Relaxed surfaces of TmPtAs (P-6m2)

Miller indices refer to the conventional cell with roughly a = 4.2 Å, c = 3.8 Å. A slab's termination, or an adsorbate's site, needn't be the most stable one. Unless it was free, the lattice is the bulk crystal's, which may come from another functional.

A (10-11) slab (6 As, 6 Pt and 6 Tm atoms), relaxed in r2SCAN with the first 6 atoms held:
18
Lattice="4.2325 0 0 2.1162 5.2674 0 0 0 29.3394" pbc="T T F"
Pt 4.232 0.674 12.915
Tm 2.116 2.883 13.354
As 4.232 5.091 13.792
Pt 4.232 3.391 15.547
Tm 4.232 0.332 15.986
As 2.116 2.541 16.425
As 2.116 4.642 7.968
Pt 2.116 0.556 8.156
Tm 4.232 2.567 8.201
Pt 2.116 3.163 10.087
Tm 2.116 0.082 10.795
As 4.232 2.409 11.206
Pt 2.116 0.822 18.166
Tm 4.232 3.034 18.66
As 2.116 5.228 19.025
Pt 2.116 3.61 20.861
Tm 2.116 0.604 21.073
As 4.232 2.709 21.705

A (11-22) slab (20 As, 20 Pt and 20 Tm atoms), relaxed in r2SCAN with the first 30 atoms held:
60
Lattice="5.6766 0 0 0 14.6617 0 0 0 29.4025" pbc="T T F"
Tm 2.521 0 11.881
Pt 5.359 1.222 11.881
As 5.359 6.109 11.881
Tm 2.521 7.331 11.881
Pt 5.359 8.553 11.881
As 5.359 13.44 11.881
As 3.781 2.444 13.291
Tm 0.943 3.665 13.291
Pt 3.781 4.887 13.291
As 3.781 9.774 13.291
Tm 0.943 10.996 13.291
Pt 3.781 12.218 13.291
Tm 5.042 0 14.701
Pt 2.204 1.222 14.701
As 2.204 6.109 14.701
Tm 5.042 7.331 14.701
Pt 2.204 8.553 14.701
As 2.204 13.44 14.701
As 0.626 2.444 16.112
Tm 3.464 3.665 16.112
Pt 0.626 4.887 16.112
As 0.626 9.774 16.112
Tm 3.464 10.996 16.112
Pt 0.626 12.218 16.112
Tm 1.886 0 17.522
Pt 4.724 1.222 17.522
As 4.724 6.109 17.522
Tm 1.886 7.331 17.522
Pt 4.724 8.553 17.522
As 4.724 13.44 17.522
As 4.623 9.601 7.389
Tm 1.523 10.836 7.92
Pt 4.364 11.97 7.972
As 2.605 13.569 8.5
As 2.818 6.188 8.978
Pt 2.99 8.662 9.053
Tm 5.67 7.464 9.186
Tm 5.428 14.471 9.235
Pt 2.705 1.126 9.443
As 0.903 2.578 10.162
Pt 1.258 4.968 10.405
Pt 1.402 12.313 10.397
Tm 3.897 3.752 10.523
As 1.31 9.804 10.548
Tm 4.118 10.988 10.483
Tm 0.51 3.752 18.879
As 3.097 9.804 18.855
Tm 0.289 10.988 18.92
Pt 3.149 4.968 18.997
Pt 3.005 12.313 19.006
As 3.504 2.578 19.241
Pt 1.702 1.126 19.959
Tm 4.414 7.464 20.216
Tm 4.656 14.471 20.168
Pt 1.417 8.662 20.349
As 1.589 6.188 20.424
As 1.802 13.569 20.902
Pt 0.043 11.97 21.43
Tm 2.884 10.836 21.482
As 5.46 9.601 22.013

A (0001) slab (8 As, 8 Pt and 8 Tm atoms), relaxed in r2SCAN:
24
Lattice="4.2325 0 0 0 7.3308 0 0 0 30.4315" pbc="T T F"
Tm 0 7.186 8.142
As 2.116 1.349 9.109
As 0 4.81 9.442
Pt 0 2.379 9.693
Pt 2.116 6.165 9.796
Tm 2.116 3.658 11.351
Tm 0 0.033 11.475
Pt 2.116 6.122 13.212
As 2.116 1.24 13.329
Pt 0 2.457 13.253
As 0 4.897 13.42
Tm 0 0.021 15.223
Tm 2.116 3.687 15.209
As 2.116 1.232 17.012
As 0 4.905 17.102
Pt 0 2.456 17.219
Pt 2.116 6.123 17.178
Tm 2.116 3.698 18.956
Tm 0 7.324 19.08
Pt 0 2.5 20.636
Pt 2.116 6.045 20.738
As 2.116 1.145 20.99
As 0 5.015 21.322
Tm 2.116 3.52 22.29

A (10-12) slab (18 As, 18 Pt and 18 Tm atoms), relaxed in r2SCAN with the first 24 atoms held:
54
Lattice="8.2493 0 0 0 8.4649 0 0 0 30.4276" pbc="T T F"
As 3.688 2.116 12.132
As 3.688 6.349 12.132
Tm 6.727 2.116 12.693
Tm 6.727 6.349 12.693
Pt 1.516 2.116 13.253
Pt 1.516 6.349 13.253
As 0.431 0 13.813
As 0.431 4.232 13.813
Tm 3.469 0 14.373
Tm 3.469 4.232 14.373
Pt 6.508 0 14.934
Pt 6.508 4.232 14.934
As 5.423 2.116 15.494
As 5.423 6.349 15.494
Tm 0.212 2.116 16.054
Tm 0.212 6.349 16.054
Pt 3.251 2.116 16.615
Pt 3.251 6.349 16.615
As 2.165 0 17.175
As 2.165 4.232 17.175
Tm 5.204 0 17.735
Tm 5.204 4.232 17.735
Pt 8.243 0 18.295
Pt 8.243 4.232 18.295
Tm 0.418 8.46 7.93
As 2.063 2.047 8.37
As 2.065 6.415 8.386
Pt 2.897 4.23 8.504
Pt 3.309 0 8.935
Tm 4.83 2.372 9.574
Tm 4.836 6.092 9.573
Pt 8.156 2.04 9.847
Pt 8.158 6.422 9.856
As 6.656 8.463 9.871
As 6.98 4.231 10.156
Tm 1.668 4.224 10.963
Tm 1.657 0.006 11.091
Pt 4.836 -0.001 11.512
Pt 5.005 4.233 11.823
As 7.058 2.117 18.796
As 7.321 6.349 19.088
Tm 1.899 2.115 19.349
Tm 2.191 6.347 19.397
Pt 4.768 2.117 19.917
Pt 5.046 6.352 19.884
As 3.987 4.352 20.891
As 3.985 8.35 20.89
Tm 6.891 0.234 20.957
Tm 6.891 3.997 20.959
Pt 1.529 0.085 21.371
Pt 1.529 4.144 21.361
As 0.224 6.349 21.513
As 0.368 2.116 22.387
Tm 3.186 2.119 22.381
